Relaxed structures from a DFT study of Li on Cu's site at the top of the slip by 1/6[11-2] on (111) in Cu (Fm-3m)

They can include metastable forms and reference structures, such as a clean host or a free molecule. Learned potentials proposed many of the starting structures, and made any amorphous part.

A guest at one site (Cu131Li), relaxed in r2SCAN with the slip held:
132
Lattice="7.5852 -4.3793 0 0 8.7586 0 -0.5942 -0.343 22.775" pbc="T T T"
Cu 6.321 -3.649 0.996
Cu 2.528 -1.459 0.996
Cu 5.056 -1.46 0.997
Cu 1.264 0.73 0.997
Cu 3.793 0.73 0.997
Cu 6.321 0.73 0.997
Cu 0 2.919 0.996
Cu 2.528 2.92 0.997
Cu 5.057 2.919 0.996
Cu 1.264 5.109 0.997
Cu 3.793 5.109 0.997
Cu 0 7.299 0.996
Cu 5.057 -2.92 3.062
Cu 1.264 -0.73 3.062
Cu 3.793 -0.73 3.062
Cu 6.323 -0.731 3.059
Cu 0 1.46 3.062
Cu 2.529 1.46 3.062
Cu 5.057 1.46 3.062
Cu 1.264 3.649 3.062
Cu 3.793 3.65 3.062
Cu 6.319 3.648 3.059
Cu 0 5.839 3.062
Cu 2.528 5.841 3.059
Cu 3.792 -2.188 5.128
Cu 6.323 -2.19 5.128
Cu -0.005 -0.003 5.12
Cu 2.528 0.001 5.127
Cu 5.062 -0.003 5.12
Cu 1.265 2.189 5.127
Cu 3.792 2.189 5.127
Cu 6.319 2.19 5.129
Cu 0.001 4.378 5.128
Cu 2.528 4.385 5.12
Cu 5.056 4.378 5.129
Cu 1.265 6.57 5.128
Cu 6.318 -3.653 7.191
Cu 5.061 -1.46 7.191
Cu 2.529 -1.446 7.2
Cu 1.259 0.727 7.185
Cu 3.798 0.727 7.185
Cu 6.323 0.726 7.19
Cu 0.012 2.913 7.2
Cu 2.529 2.925 7.185
Cu 5.045 2.913 7.201
Cu 1.266 5.113 7.191
Cu 3.791 5.113 7.19
Cu -0.004 7.298 7.191
Cu 5.057 -2.919 9.258
Cu 1.255 -0.74 9.256
Cu 3.801 -0.737 9.261
Cu 6.323 -0.731 9.258
Cu -0.013 1.457 9.256
Li 2.526 1.459 9.268
Cu 5.069 1.457 9.257
Cu 6.32 3.649 9.259
Cu 1.262 3.66 9.261
Cu 3.797 3.661 9.257
Cu 0 5.839 9.258
Cu 2.529 5.841 9.258
Cu 4.464 -1.806 11.381
Cu 6.998 -1.803 11.377
Cu 0.674 0.389 11.376
Cu 3.204 0.381 11.391
Cu 5.721 0.386 11.377
Cu 1.932 2.584 11.391
Cu 4.456 2.573 11.376
Cu 6.99 2.577 11.381
Cu 0.668 4.769 11.381
Cu 3.195 4.762 11.377
Cu 5.726 4.765 11.381
Cu 1.937 6.962 11.377
Cu 6.991 -3.263 13.447
Cu 5.727 -1.073 13.445
Cu 1.935 1.117 13.445
Cu 4.464 1.118 13.449
Cu 6.99 1.117 13.445
Cu 3.2 3.307 13.449
Cu 5.728 3.307 13.446
Cu 1.934 5.497 13.445
Cu 4.462 5.495 13.445
Cu 0.67 7.686 13.447
Cu 3.198 -1.078 13.454
Cu 0.665 3.309 13.454
Cu 5.727 -2.533 15.511
Cu 1.934 -0.343 15.511
Cu 4.463 -0.343 15.511
Cu 6.989 -0.342 15.513
Cu 0.67 1.846 15.511
Cu 3.198 1.846 15.511
Cu 5.727 1.847 15.511
Cu 1.934 4.037 15.511
Cu 4.463 4.037 15.511
Cu 6.991 4.036 15.512
Cu 0.67 6.226 15.511
Cu 3.199 6.224 15.513
Cu 4.462 -1.803 17.576
Cu 6.991 -1.803 17.576
Cu 0.67 0.387 17.576
Cu 3.198 0.387 17.576
Cu 5.726 0.387 17.577
Cu 1.934 2.577 17.576
Cu 4.463 2.577 17.575
Cu 6.991 2.576 17.576
Cu 0.67 4.766 17.576
Cu 3.199 4.765 17.577
Cu 5.727 4.766 17.576
Cu 1.934 6.956 17.576
Cu 6.991 -3.262 19.641
Cu 3.198 -1.073 19.641
Cu 5.727 -1.073 19.641
Cu 1.934 1.117 19.641
Cu 4.463 1.117 19.642
Cu 6.991 1.117 19.641
Cu 0.67 3.306 19.641
Cu 3.199 3.306 19.642
Cu 5.727 3.306 19.642
Cu 1.934 5.496 19.641
Cu 4.463 5.496 19.641
Cu 0.67 7.685 19.641
Cu 5.727 -2.533 21.706
Cu 1.934 -0.343 21.706
Cu 4.462 -0.343 21.706
Cu 6.991 -0.343 21.706
Cu 0.67 1.846 21.706
Cu 3.198 1.846 21.706
Cu 5.727 1.846 21.706
Cu 1.934 4.036 21.706
Cu 4.463 4.037 21.706
Cu 6.991 4.036 21.706
Cu 0.67 6.226 21.706
Cu 3.199 6.226 21.706

A guest at one site (Cu131Li), relaxed in r2SCAN with the slip held:
132
Lattice="7.5852 -4.3793 0 0 8.7586 0 -0.5942 -0.343 22.775" pbc="T T T"
Cu 6.321 -3.649 0.997
Cu 2.528 -1.46 0.997
Cu 5.059 -1.461 0.994
Cu 1.265 0.73 0.996
Cu 3.793 0.73 0.996
Cu 6.321 0.73 0.997
Cu 0 2.92 0.997
Cu 2.528 2.92 0.996
Cu 5.055 2.919 0.994
Cu 1.264 5.111 0.994
Cu 3.793 5.109 0.997
Cu 0 7.299 0.997
Cu 5.058 -2.92 3.064
Cu 1.264 -0.729 3.061
Cu 3.798 -0.733 3.054
Cu 6.322 -0.731 3.064
Cu 0 1.459 3.061
Cu 2.528 1.46 3.061
Cu 5.055 1.46 3.063
Cu 3.792 3.648 3.063
Cu 6.316 3.646 3.054
Cu 1.264 3.655 3.054
Cu 0.001 5.84 3.064
Cu 2.528 5.84 3.064
Cu 3.796 -2.19 5.126
Cu 6.332 -2.196 5.135
Cu -0.005 -0.003 5.118
Cu 2.534 -0.003 5.118
Cu 5.059 -0.003 5.126
Cu 1.264 2.196 5.118
Cu 3.782 2.183 5.135
Cu 6.317 2.19 5.127
Cu 0.002 4.382 5.126
Cu 2.527 4.383 5.126
Cu 5.055 4.376 5.127
Cu 1.264 6.582 5.135
Cu 6.312 -3.65 7.192
Cu 2.533 -1.468 7.192
Cu 5.057 -1.46 7.192
Li 1.265 0.731 7.195
Cu 3.802 0.73 7.192
Cu 6.321 0.73 7.192
Cu -0.005 2.927 7.192
Cu 2.533 2.928 7.192
Cu 5.057 2.92 7.192
Cu 1.264 5.109 7.192
Cu 3.792 5.109 7.192
Cu -0.005 7.291 7.192
Cu 5.055 -2.917 9.258
Cu 1.263 -0.737 9.269
Cu 3.781 -0.724 9.251
Cu 6.317 -0.73 9.26
Cu -0.007 1.463 9.269
Cu 2.536 1.464 9.269
Cu 5.06 1.463 9.258
Cu 1.263 3.636 9.251
Cu 3.797 3.651 9.258
Cu 6.333 3.656 9.252
Cu 0.001 5.836 9.258
Cu 2.527 5.836 9.26
Cu 4.463 -1.801 11.377
Cu 6.988 -1.798 11.389
Cu 0.671 0.387 11.38
Cu 3.198 0.384 11.383
Cu 5.726 0.388 11.38
Cu 1.932 2.578 11.383
Cu 4.463 2.577 11.382
Cu 6.99 2.576 11.38
Cu 0.672 4.766 11.377
Cu 3.199 4.765 11.38
Cu 5.726 4.766 11.38
Cu 1.937 6.951 11.389
Cu 6.991 -3.263 13.447
Cu 3.199 -1.074 13.448
Cu 5.725 -1.072 13.449
Cu 1.934 1.117 13.447
Cu 4.463 1.117 13.446
Cu 6.991 1.116 13.446
Cu 0.67 3.307 13.448
Cu 3.199 3.306 13.446
Cu 5.727 3.307 13.448
Cu 1.935 5.494 13.449
Cu 4.463 5.496 13.446
Cu 0.67 7.686 13.447
Cu 5.727 -2.533 15.511
Cu 1.934 -0.343 15.512
Cu 4.462 -0.342 15.512
Cu 6.991 -0.343 15.512
Cu 0.67 1.846 15.512
Cu 3.199 1.847 15.511
Cu 5.727 1.846 15.511
Cu 1.935 4.036 15.512
Cu 4.463 4.036 15.511
Cu 6.991 4.036 15.512
Cu 0.67 6.226 15.511
Cu 3.198 6.226 15.512
Cu 4.462 -1.803 17.576
Cu 6.991 -1.803 17.576
Cu 0.67 0.387 17.576
Cu 3.199 0.387 17.576
Cu 5.727 0.387 17.576
Cu 1.935 2.576 17.576
Cu 4.463 2.576 17.576
Cu 6.991 2.576 17.576
Cu 0.67 4.766 17.576
Cu 3.198 4.766 17.576
Cu 5.726 4.766 17.576
Cu 1.934 6.956 17.576
Cu 6.991 -3.263 19.641
Cu 3.198 -1.073 19.641
Cu 5.727 -1.073 19.641
Cu 1.934 1.116 19.641
Cu 4.463 1.117 19.641
Cu 6.991 1.117 19.641
Cu 0.67 3.306 19.641
Cu 3.198 3.307 19.641
Cu 5.727 3.307 19.64
Cu 1.935 5.496 19.641
Cu 4.462 5.496 19.641
Cu 0.67 7.686 19.641
Cu 5.727 -2.533 21.705
Cu 1.934 -0.343 21.706
Cu 4.462 -0.343 21.706
Cu 6.991 -0.343 21.706
Cu 0.67 1.847 21.706
Cu 3.198 1.846 21.705
Cu 5.727 1.847 21.706
Cu 1.934 4.036 21.706
Cu 4.463 4.037 21.706
Cu 6.991 4.036 21.707
Cu 0.67 6.227 21.705
Cu 3.198 6.226 21.706

A guest at one site (Cu131Li), relaxed in r2SCAN with the slip held:
132
Lattice="7.5852 -4.3793 0 0 8.7586 0 -0.5942 -0.343 22.775" pbc="T T T"
Cu 6.321 -3.65 0.995
Cu 2.534 -1.463 0.989
Cu 5.058 -1.461 0.998
Cu 1.264 0.73 0.995
Cu 3.791 0.73 0.998
Cu 6.322 0.731 0.998
Cu 0 2.926 0.989
Cu 2.528 2.918 0.998
Cu 5.052 2.917 0.989
Cu 1.264 5.11 0.998
Cu 3.794 5.109 0.998
Cu 0 7.299 0.995
Cu 5.068 -2.926 3.07
Cu 1.27 -0.733 3.052
Cu 3.795 -0.733 3.062
Cu 6.323 -0.727 3.061
Cu 0 1.466 3.052
Cu 2.517 1.453 3.07
Cu 5.053 1.46 3.061
Cu 3.791 3.646 3.061
Cu 6.316 3.646 3.052
Cu 1.263 3.653 3.062
Cu 2.532 5.839 3.061
Cu 0 5.852 3.07
Cu 3.793 -2.19 5.127
Cu 6.316 -2.182 5.127
Li 0 0 5.128
Cu 2.537 0 5.128
Cu 5.057 0 5.127
Cu 1.269 2.197 5.128
Cu 3.793 2.19 5.127
Cu 6.317 2.182 5.127
Cu 0 4.379 5.127
Cu 2.528 4.379 5.127
Cu 5.048 4.379 5.127
Cu 1.269 6.561 5.127
Cu 6.315 -3.646 7.203
Cu 2.517 -1.454 7.184
Cu 5.053 -1.46 7.193
Cu 1.27 0.733 7.203
Cu 3.795 0.733 7.193
Cu 6.323 0.727 7.193
Cu 0 2.907 7.184
Cu 2.532 2.92 7.193
Cu 5.068 2.926 7.185
Cu 1.262 5.106 7.193
Cu 3.791 5.112 7.193
Cu 0 7.292 7.203
Cu 5.051 -2.917 9.267
Cu 1.264 -0.729 9.26
Cu 3.791 -0.73 9.257
Cu 6.321 -0.731 9.257
Cu 0 1.459 9.26
Cu 2.535 1.463 9.266
Cu 5.058 1.461 9.257
Cu 1.263 3.648 9.257
Cu 3.794 3.65 9.257
Cu 6.322 3.65 9.261
Cu -0.001 5.833 9.267
Cu 2.527 5.84 9.257
Cu 4.462 -1.801 11.383
Cu 6.99 -1.803 11.38
Cu 0.67 0.387 11.381
Cu 3.199 0.386 11.381
Cu 5.727 0.387 11.38
Cu 1.934 2.578 11.381
Cu 4.462 2.576 11.381
Cu 6.991 2.577 11.381
Cu 0.672 4.764 11.383
Cu 3.199 4.766 11.38
Cu 5.727 4.766 11.381
Cu 1.934 6.955 11.38
Cu 6.991 -3.263 13.447
Cu 3.198 -1.073 13.447
Cu 5.727 -1.073 13.447
Cu 1.935 1.117 13.446
Cu 4.463 1.117 13.446
Cu 6.991 1.117 13.447
Cu 0.67 3.306 13.447
Cu 3.198 3.307 13.446
Cu 5.727 3.306 13.447
Cu 1.934 5.496 13.447
Cu 4.463 5.496 13.447
Cu 0.67 7.686 13.447
Cu 5.727 -2.533 15.511
Cu 1.934 -0.343 15.511
Cu 4.463 -0.343 15.511
Cu 6.991 -0.343 15.511
Cu 0.67 1.847 15.511
Cu 3.198 1.847 15.511
Cu 5.727 1.846 15.511
Cu 1.934 4.036 15.511
Cu 4.462 4.036 15.511
Cu 6.991 4.036 15.511
Cu 0.67 6.226 15.511
Cu 3.198 6.226 15.511
Cu 4.463 -1.802 17.576
Cu 6.991 -1.803 17.575
Cu 0.67 0.387 17.576
Cu 3.199 0.387 17.576
Cu 5.727 0.387 17.576
Cu 1.934 2.577 17.576
Cu 4.463 2.577 17.575
Cu 6.991 2.577 17.575
Cu 0.67 4.766 17.576
Cu 3.198 4.766 17.576
Cu 5.727 4.766 17.575
Cu 1.934 6.956 17.575
Cu 6.991 -3.263 19.641
Cu 3.198 -1.073 19.641
Cu 5.727 -1.073 19.641
Cu 1.934 1.117 19.64
Cu 4.463 1.117 19.641
Cu 6.991 1.117 19.64
Cu 0.67 3.306 19.641
Cu 3.198 3.307 19.641
Cu 5.727 3.306 19.641
Cu 1.934 5.496 19.641
Cu 4.463 5.496 19.64
Cu 0.67 7.686 19.641
Cu 5.726 -2.532 21.706
Cu 1.935 -0.343 21.706
Cu 4.463 -0.343 21.707
Cu 6.991 -0.341 21.703
Cu 0.67 1.847 21.706
Cu 3.197 1.846 21.703
Cu 5.727 1.846 21.706
Cu 1.934 4.036 21.707
Cu 4.462 4.036 21.706
Cu 6.991 4.036 21.706
Cu 0.67 6.225 21.706
Cu 3.2 6.225 21.703

A guest at one site (Cu131Li), relaxed in r2SCAN with the slip held:
132
Lattice="7.5852 -4.3793 0 0 8.7586 0 -0.5942 -0.343 22.775" pbc="T T T"
Cu 6.312 -3.649 0.997
Cu 2.533 -1.467 0.997
Cu 5.057 -1.46 0.997
Li 1.264 0.73 0.997
Cu 3.802 0.73 0.997
Cu 6.321 0.73 0.997
Cu -0.004 2.927 0.997
Cu 2.533 2.927 0.997
Cu 5.057 2.92 0.997
Cu 1.264 5.109 0.997
Cu 3.793 5.109 0.997
Cu -0.004 7.291 0.997
Cu 5.055 -2.917 3.063
Cu 1.264 -0.736 3.073
Cu 3.782 -0.724 3.055
Cu 6.317 -0.73 3.063
Cu -0.005 1.463 3.073
Cu 2.534 1.463 3.072
Cu 5.059 1.463 3.063
Cu 1.264 3.637 3.055
Cu 3.796 3.65 3.063
Cu 6.332 3.656 3.055
Cu 0.002 5.836 3.063
Cu 2.527 5.836 3.063
Cu 3.792 -2.189 5.126
Cu 6.316 -2.187 5.135
Cu 0 0 5.129
Cu 2.528 0 5.129
Cu 5.055 0 5.126
Cu 1.264 2.189 5.129
Cu 3.798 2.193 5.135
Cu 6.322 2.191 5.126
Cu 0.001 4.378 5.126
Cu 2.528 4.378 5.126
Cu 5.058 4.379 5.126
Cu 1.264 6.563 5.135
Cu 6.321 -3.649 7.192
Cu 2.529 -1.46 7.192
Cu 5.055 -1.459 7.195
Cu 1.264 0.73 7.193
Cu 3.793 0.73 7.193
Cu 6.321 0.73 7.192
Cu 0 2.92 7.192
Cu 2.528 2.92 7.193
Cu 5.059 2.921 7.195
Cu 1.264 5.107 7.195
Cu 3.793 5.109 7.192
Cu 0 7.299 7.192
Cu 5.057 -2.92 9.259
Cu 1.264 -0.73 9.258
Cu 3.792 -0.729 9.26
Cu 6.321 -0.73 9.259
Cu 0 1.46 9.258
Cu 2.528 1.46 9.258
Cu 5.057 1.46 9.259
Cu 1.264 3.649 9.26
Cu 3.792 3.649 9.259
Cu 6.322 3.65 9.26
Cu 0 5.839 9.259
Cu 2.529 5.839 9.259
Cu 4.462 -1.803 11.38
Cu 6.991 -1.803 11.38
Cu 0.67 0.387 11.379
Cu 3.199 0.387 11.38
Cu 5.727 0.387 11.38
Cu 1.935 2.576 11.38
Cu 4.463 2.577 11.381
Cu 6.991 2.576 11.38
Cu 0.67 4.766 11.38
Cu 3.198 4.766 11.38
Cu 5.726 4.766 11.38
Cu 1.934 6.956 11.38
Cu 6.991 -3.263 13.446
Cu 3.198 -1.073 13.446
Cu 5.727 -1.073 13.446
Cu 1.934 1.116 13.446
Cu 4.463 1.117 13.446
Cu 6.991 1.117 13.446
Cu 0.67 3.306 13.446
Cu 3.198 3.307 13.446
Cu 5.727 3.307 13.446
Cu 1.935 5.496 13.446
Cu 4.462 5.496 13.446
Cu 0.67 7.686 13.446
Cu 5.727 -2.533 15.509
Cu 1.934 -0.343 15.511
Cu 4.462 -0.343 15.51
Cu 6.991 -0.343 15.51
Cu 0.67 1.847 15.511
Cu 3.198 1.846 15.509
Cu 5.727 1.847 15.51
Cu 1.934 4.036 15.51
Cu 4.463 4.037 15.51
Cu 6.991 4.036 15.511
Cu 0.67 6.226 15.509
Cu 3.198 6.226 15.51
Cu 4.465 -1.804 17.573
Cu 6.991 -1.803 17.576
Cu 0.67 0.387 17.575
Cu 3.199 0.387 17.575
Cu 5.727 0.387 17.576
Cu 1.934 2.577 17.575
Cu 4.461 2.576 17.573
Cu 6.991 2.576 17.575
Cu 0.67 4.768 17.573
Cu 3.198 4.766 17.576
Cu 5.726 4.766 17.575
Cu 1.934 6.955 17.576
Cu 6.991 -3.263 19.639
Cu 3.204 -1.076 19.633
Cu 5.728 -1.074 19.643
Cu 1.934 1.117 19.639
Cu 4.461 1.117 19.642
Cu 6.992 1.118 19.643
Cu 0.67 3.312 19.633
Cu 3.198 3.305 19.642
Cu 5.722 3.303 19.633
Cu 1.934 5.497 19.643
Cu 4.464 5.496 19.643
Cu 0.67 7.686 19.639
Cu 5.738 -2.539 21.714
Cu 1.94 -0.346 21.696
Cu 4.465 -0.346 21.706
Cu 6.993 -0.34 21.706
Cu 3.188 1.84 21.714
Cu 5.723 1.846 21.706
Cu 0.67 1.853 21.696
Cu 1.933 4.039 21.706
Cu 4.461 4.033 21.706
Cu 6.986 4.033 21.696
Cu 0.67 6.238 21.714
Cu 3.202 6.226 21.706

A guest at one site (Cu131Li), relaxed in r2SCAN with the slip held:
132
Lattice="7.5852 -4.3793 0 0 8.7586 0 -0.5942 -0.343 22.775" pbc="T T T"
Cu 6.325 -3.649 0.998
Cu 2.53 -1.463 0.998
Cu 5.055 -1.463 0.998
Cu 1.275 0.736 0.99
Cu 3.793 0.724 1.007
Cu 6.31 0.736 0.989
Cu -0.002 2.922 0.998
Cu 2.523 2.923 1.007
Cu 5.062 2.923 1.007
Cu 1.26 5.109 0.998
Cu 3.793 5.097 0.989
Cu 0.002 7.302 0.998
Cu 5.056 -2.921 3.061
Cu 1.265 -0.729 3.061
Cu 3.793 -0.736 3.07
Cu 6.32 -0.729 3.061
Cu 0.001 1.46 3.061
Cu 2.529 1.46 3.064
Cu 5.057 1.46 3.064
Cu 3.793 3.649 3.064
Cu 1.259 3.652 3.07
Cu 6.326 3.652 3.07
Cu -0.001 5.839 3.061
Cu 2.529 5.838 3.061
Cu 3.793 -2.192 5.131
Cu 6.321 -2.19 5.127
Cu 0.002 0.001 5.131
Cu 2.528 0 5.128
Cu 5.057 0 5.128
Cu 1.264 2.19 5.128
Cu 3.792 2.189 5.128
Cu 6.321 2.19 5.128
Cu -0.002 4.381 5.131
Cu 2.528 4.38 5.128
Cu 5.057 4.38 5.128
Cu 1.264 6.569 5.127
Cu 6.321 -3.649 7.193
Cu 2.528 -1.46 7.193
Cu 5.057 -1.46 7.192
Cu 1.265 0.73 7.193
Cu 3.793 0.73 7.192
Cu 6.32 0.73 7.193
Cu 0 2.919 7.193
Cu 2.528 2.92 7.192
Cu 5.057 2.92 7.192
Cu 1.264 5.109 7.192
Cu 3.793 5.109 7.193
Cu 0 7.299 7.193
Cu 5.057 -2.92 9.258
Cu 1.264 -0.73 9.258
Cu 3.793 -0.73 9.259
Cu 6.321 -0.73 9.258
Cu 0 1.46 9.258
Cu 2.529 1.46 9.258
Cu 5.057 1.46 9.259
Cu 1.264 3.65 9.259
Cu 3.793 3.649 9.259
Cu 6.321 3.649 9.259
Cu 0 5.839 9.258
Cu 2.528 5.839 9.258
Cu 4.463 -1.803 11.38
Cu 6.991 -1.803 11.38
Cu 0.67 0.387 11.379
Cu 3.198 0.387 11.379
Cu 5.727 0.387 11.379
Cu 1.934 2.576 11.379
Cu 4.462 2.576 11.38
Cu 6.991 2.576 11.38
Cu 0.67 4.766 11.38
Cu 3.198 4.766 11.379
Cu 5.727 4.767 11.38
Cu 1.934 6.956 11.38
Cu 6.991 -3.262 13.445
Cu 3.198 -1.072 13.445
Cu 5.727 -1.073 13.446
Cu 1.934 1.117 13.446
Cu 4.463 1.117 13.446
Cu 6.991 1.117 13.446
Cu 0.67 3.306 13.445
Cu 3.198 3.306 13.446
Cu 5.726 3.306 13.445
Cu 1.934 5.496 13.446
Cu 4.463 5.496 13.446
Cu 0.67 7.686 13.445
Cu 5.727 -2.533 15.511
Cu 1.934 -0.343 15.51
Cu 4.463 -0.343 15.51
Cu 6.993 -0.344 15.508
Cu 0.67 1.847 15.51
Cu 3.199 1.847 15.51
Cu 5.727 1.847 15.51
Cu 1.934 4.037 15.51
Cu 4.463 4.037 15.51
Cu 6.989 4.035 15.507
Cu 0.67 6.226 15.511
Cu 3.198 6.228 15.508
Cu 4.462 -1.802 17.577
Cu 6.992 -1.803 17.577
Cu 0.665 0.384 17.568
Cu 3.198 0.387 17.574
Cu 5.732 0.384 17.568
Cu 1.934 2.576 17.574
Cu 4.462 2.576 17.574
Cu 6.99 2.576 17.577
Cu 0.671 4.765 17.577
Cu 3.198 4.772 17.568
Cu 5.726 4.765 17.577
Cu 1.935 6.957 17.577
Cu 6.989 -3.266 19.64
Cu 3.198 -1.06 19.649
Cu 5.731 -1.073 19.64
Cu 1.929 1.114 19.631
Cu 4.468 1.114 19.631
Cu 6.993 1.114 19.64
Cu 0.681 3.3 19.649
Cu 3.198 3.313 19.631
Cu 5.716 3.3 19.649
Cu 1.936 5.499 19.64
Cu 4.461 5.499 19.64
Cu 0.666 7.686 19.64
Cu 5.727 -2.533 21.707
Cu 1.93 -0.351 21.707
Cu 4.467 -0.351 21.707
Cu 6.991 -0.343 21.707
Cu 0.661 1.847 21.707
Li 3.198 1.847 21.707
Cu 5.736 1.846 21.707
Cu 1.93 4.044 21.707
Cu 4.467 4.044 21.707
Cu 6.991 4.036 21.707
Cu 0.67 6.226 21.707
Cu 3.198 6.226 21.707
